Relaxed structures: P-3m1 ZrSe2(0001) on Pnnm OsP2(010)

7 cells of ZrSe2(0001) on 6 of OsP2(010), with [1-540] along [103]; the film is strained by +1.3% and +1.1% in the plane and −0.3% along its normal. The learned potential PET-MAD placed the film on the substrate, for up to three pairs of terminations. DFT then relaxed up to 6 Å on each side of the interface, with the rest of the substrate held and the rest of the film rigid, and the same atoms of each slab alone.

The interface (48 Os, 96 P, 56 Se and 28 Zr atoms), relaxed in r2SCAN+rVV10:
228
Lattice="8.7936 5.088 0 -8.7936 5.088 0 0 0 60.48" pbc="T T F"
P -5.863 4.272 7.577
P -2.932 4.272 7.577
P -0.001 4.272 7.577
P 2.931 4.272 7.577
P 5.862 4.272 7.577
P -0.001 9.36 7.577
Os -4.4 2.612 8.438
Os -1.469 2.612 8.438
Os 1.462 2.612 8.438
Os 4.394 2.612 8.438
Os -1.469 7.7 8.438
Os 1.462 7.7 8.438
P 0 0.875 9.066
P -5.862 5.963 9.066
P -2.931 5.963 9.066
P 0 5.963 9.066
P 2.931 5.963 9.066
P 5.862 5.963 9.066
P -4.395 3.369 10.528
P -1.464 3.369 10.528
P 1.467 3.369 10.528
P 4.399 3.369 10.528
P -1.464 8.457 10.528
P 1.467 8.457 10.528
Os 0.001 0.004 11.284
Os -5.862 5.092 11.284
Os -2.931 5.092 11.284
Os 0.001 5.092 11.284
Os 2.932 5.092 11.284
Os 5.863 5.092 11.284
P -1.463 1.694 12.02
P 1.468 1.694 12.02
P -4.394 6.782 12.02
P -1.463 6.782 12.02
P 1.468 6.782 12.02
P 4.399 6.782 12.02
P -5.862 4.26 13.471
P -2.931 4.26 13.471
P 0 4.26 13.471
P 2.931 4.26 13.471
P 5.862 4.26 13.471
P 0 9.348 13.471
Os -4.397 2.544 14.219
Os -1.466 2.544 14.219
Os 1.466 2.544 14.219
Os 4.397 2.544 14.219
Os -1.466 7.632 14.219
Os 1.466 7.632 14.219
P 0 0.828 14.967
P -5.862 5.916 14.967
P -2.931 5.916 14.967
P 0 5.916 14.967
P 2.931 5.916 14.967
P 5.862 5.916 14.967
P -4.397 3.372 16.418
P -1.466 3.372 16.418
P 1.466 3.372 16.418
P 4.397 3.372 16.418
P -1.466 8.46 16.418
P 1.466 8.46 16.418
Os 0 0 17.166
Os -5.862 5.088 17.166
Os -2.931 5.088 17.166
Os 0 5.088 17.166
Os 2.931 5.088 17.166
Os 5.862 5.088 17.166
P -1.466 1.716 17.915
P 1.466 1.716 17.915
P -4.397 6.804 17.915
P -1.466 6.804 17.915
P 1.466 6.804 17.915
P 4.397 6.804 17.915
P -5.862 4.26 19.365
P -2.931 4.26 19.365
P 0 4.26 19.365
P 2.931 4.26 19.365
P 5.862 4.26 19.365
P 0 9.348 19.365
Os -4.397 2.544 20.114
Os -1.466 2.544 20.114
Os 1.466 2.544 20.114
Os 4.397 2.544 20.114
Os -1.466 7.632 20.114
Os 1.466 7.632 20.114
P 0 0.828 20.862
P -5.862 5.916 20.862
P -2.931 5.916 20.862
P 0 5.916 20.862
P 2.931 5.916 20.862
P 5.862 5.916 20.862
P -4.397 3.372 22.313
P -1.466 3.372 22.313
P 1.466 3.372 22.313
P 4.397 3.372 22.313
P -1.466 8.46 22.313
P 1.466 8.46 22.313
Os 0 0 23.061
Os -5.862 5.088 23.061
Os -2.931 5.088 23.061
Os 0 5.088 23.061
Os 2.931 5.088 23.061
Os 5.862 5.088 23.061
P -1.466 1.716 23.809
P 1.466 1.716 23.809
P -4.397 6.804 23.809
P -1.466 6.804 23.809
P 1.466 6.804 23.809
P 4.397 6.804 23.809
P 2.936 4.232 25.236
P -5.87 4.251 25.25
P -2.92 4.247 25.262
P -0.013 4.258 25.263
P 5.858 4.25 25.256
P 0.005 9.332 25.263
Os -1.458 2.521 26.043
Os 1.451 2.547 25.994
Os -4.397 2.555 26.003
Os -4.39 7.611 26.003
Os -1.479 7.634 26.01
Os 1.479 7.612 26.009
P 2.938 5.907 26.718
P 0.017 0.805 26.785
P -5.88 5.905 26.751
P -2.925 5.902 26.777
P -0.019 5.93 26.766
P 5.86 5.915 26.755
P 1.457 3.45 28.122
P 4.39 3.388 28.153
P -4.434 3.502 28.18
P -1.459 8.5 28.196
P 1.54 8.45 28.216
P -1.462 3.448 28.25
Os 2.949 5.112 28.813
Os -2.889 5.125 28.927
Os 5.786 5.142 28.919
Os -5.934 5.191 28.896
Os 0.028 5.181 28.91
Os 0.036 10.117 28.901
P 4.34 6.827 29.448
P -1.376 1.609 29.553
P 1.691 1.975 29.703
P 1.541 6.809 29.695
P -1.536 6.861 29.692
P -4.566 6.953 29.713
Se 5.333 4.293 31.302
Se 0.806 4.516 31.344
Se -0.022 8.837 31.317
Se -2.595 4.879 31.594
Se -6.101 5.328 31.612
Se 4.096 7.469 31.683
Se -1.241 1.749 31.874
Zr 3.014 2.917 31.931
Zr 1.604 6.841 32.428
Zr -2.025 7.385 32.381
Zr -0.762 3.885 33.406
Zr -8.247 5.246 33.37
Zr 5.428 5.877 33.422
Zr -4.442 4.622 33.487
Se 3.079 5.123 34.041
Se -4.148 7.073 34.106
Se -0.399 6.298 34.262
Se 1.189 2.467 34.383
Se 7.201 4.371 34.584
Se 2.154 8.66 34.585
Se -2.827 3.02 34.858
Se -1.163 1.578 37.632
Se 5.118 3.759 37.632
Se 1.349 4.485 37.632
Se -2.42 5.212 37.632
Se -6.188 5.939 37.632
Se 3.862 7.393 37.632
Se 0.093 8.12 37.632
Zr 3.026 3.035 39.181
Zr -0.743 3.762 39.181
Zr -4.511 4.489 39.181
Zr -8.28 5.215 39.181
Zr 5.539 5.942 39.181
Zr 1.77 6.669 39.181
Zr -1.999 7.396 39.181
Se 0.93 2.306 40.729
Se -2.839 3.033 40.729
Se 7.211 4.487 40.729
Se 3.442 5.214 40.729
Se -0.326 5.941 40.729
Se -4.095 6.668 40.729
Se 2.186 8.848 40.729
Se -1.163 1.578 43.804
Se 5.118 3.759 43.804
Se 1.349 4.485 43.804
Se -2.42 5.212 43.804
Se -6.188 5.939 43.804
Se 3.862 7.393 43.804
Se 0.093 8.12 43.804
Zr 3.026 3.035 45.353
Zr -0.743 3.762 45.353
Zr -4.511 4.489 45.353
Zr -8.28 5.215 45.353
Zr 5.539 5.942 45.353
Zr 1.77 6.669 45.353
Zr -1.999 7.396 45.353
Se 0.93 2.306 46.901
Se -2.839 3.033 46.901
Se 7.211 4.487 46.901
Se 3.442 5.214 46.901
Se -0.326 5.941 46.901
Se -4.095 6.668 46.901
Se 2.186 8.848 46.901
Se -1.172 1.588 49.911
Se 5.109 3.768 49.911
Se 1.34 4.495 49.911
Se -2.428 5.222 49.911
Se -6.197 5.949 49.911
Se 3.853 7.402 49.911
Se 0.084 8.129 49.911
Zr 3.014 3.036 51.45
Zr -0.755 3.762 51.45
Zr -4.524 4.489 51.45
Zr -8.293 5.216 51.45
Zr 5.526 5.943 51.45
Zr 1.757 6.67 51.45
Zr -2.011 7.397 51.45
Se 0.919 2.312 52.992
Se -2.85 3.039 52.992
Se 7.2 4.492 52.992
Se 3.431 5.219 52.992
Se -0.337 5.946 52.992
Se -4.106 6.673 52.992
Se 2.175 8.854 52.992

The strained slab of P-3m1 ZrSe2(0001) alone (56 Se and 28 Zr atoms), relaxed in r2SCAN+rVV10:
84
Lattice="8.7936 5.088 0 -8.7936 5.088 0 0 0 34.56" pbc="T T F"
Se -1.164 1.541 6.531
Se 5.117 3.722 6.531
Se 1.349 4.449 6.532
Se -2.42 5.176 6.531
Se -6.189 5.903 6.532
Se 3.861 7.356 6.532
Se 0.092 8.083 6.532
Zr 3.022 2.993 8.075
Zr -0.747 3.72 8.074
Zr -4.516 4.447 8.075
Zr -8.285 5.174 8.075
Zr 5.534 5.901 8.074
Zr 1.765 6.628 8.075
Zr -2.004 7.355 8.075
Se 0.929 2.268 9.619
Se -2.84 2.995 9.618
Se 7.21 4.449 9.618
Se 3.441 5.176 9.619
Se -0.328 5.902 9.619
Se -4.096 6.629 9.619
Se 2.185 8.81 9.619
Se -1.162 1.538 12.647
Se 5.119 3.719 12.647
Se 1.35 4.446 12.647
Se -2.419 5.173 12.647
Se -6.187 5.899 12.647
Se 3.863 7.353 12.647
Se 0.094 8.08 12.647
Zr 3.027 2.995 14.196
Zr -0.742 3.722 14.196
Zr -4.51 4.449 14.196
Zr -8.279 5.176 14.196
Zr 5.54 5.903 14.196
Zr 1.771 6.63 14.196
Zr -1.998 7.356 14.196
Se 0.931 2.267 15.743
Se -2.838 2.994 15.743
Se 7.212 4.447 15.743
Se 3.443 5.174 15.743
Se -0.326 5.901 15.743
Se -4.094 6.628 15.743
Se 2.187 8.808 15.743
Se -1.162 1.538 18.819
Se 5.119 3.719 18.819
Se 1.35 4.446 18.819
Se -2.419 5.173 18.819
Se -6.187 5.899 18.819
Se 3.863 7.353 18.819
Se 0.094 8.08 18.819
Zr 3.027 2.995 20.368
Zr -0.742 3.722 20.368
Zr -4.51 4.449 20.368
Zr -8.279 5.176 20.368
Zr 5.54 5.903 20.368
Zr 1.771 6.63 20.368
Zr -1.998 7.356 20.368
Se 0.931 2.267 21.915
Se -2.838 2.994 21.915
Se 7.212 4.447 21.915
Se 3.443 5.174 21.915
Se -0.326 5.901 21.915
Se -4.094 6.628 21.915
Se 2.187 8.808 21.915
Se -1.171 1.548 24.926
Se 5.11 3.728 24.926
Se 1.341 4.455 24.926
Se -2.428 5.182 24.926
Se -6.196 5.909 24.926
Se 3.853 7.363 24.926
Se 0.085 8.09 24.926
Zr 3.014 2.996 26.464
Zr -0.754 3.723 26.464
Zr -4.523 4.45 26.464
Zr -8.292 5.176 26.464
Zr 5.527 5.903 26.464
Zr 1.758 6.63 26.464
Zr -2.011 7.357 26.464
Se 0.92 2.272 28.006
Se -2.849 2.999 28.006
Se 7.201 4.453 28.006
Se 3.432 5.18 28.006
Se -0.336 5.907 28.006
Se -4.105 6.633 28.006
Se 2.176 8.814 28.006
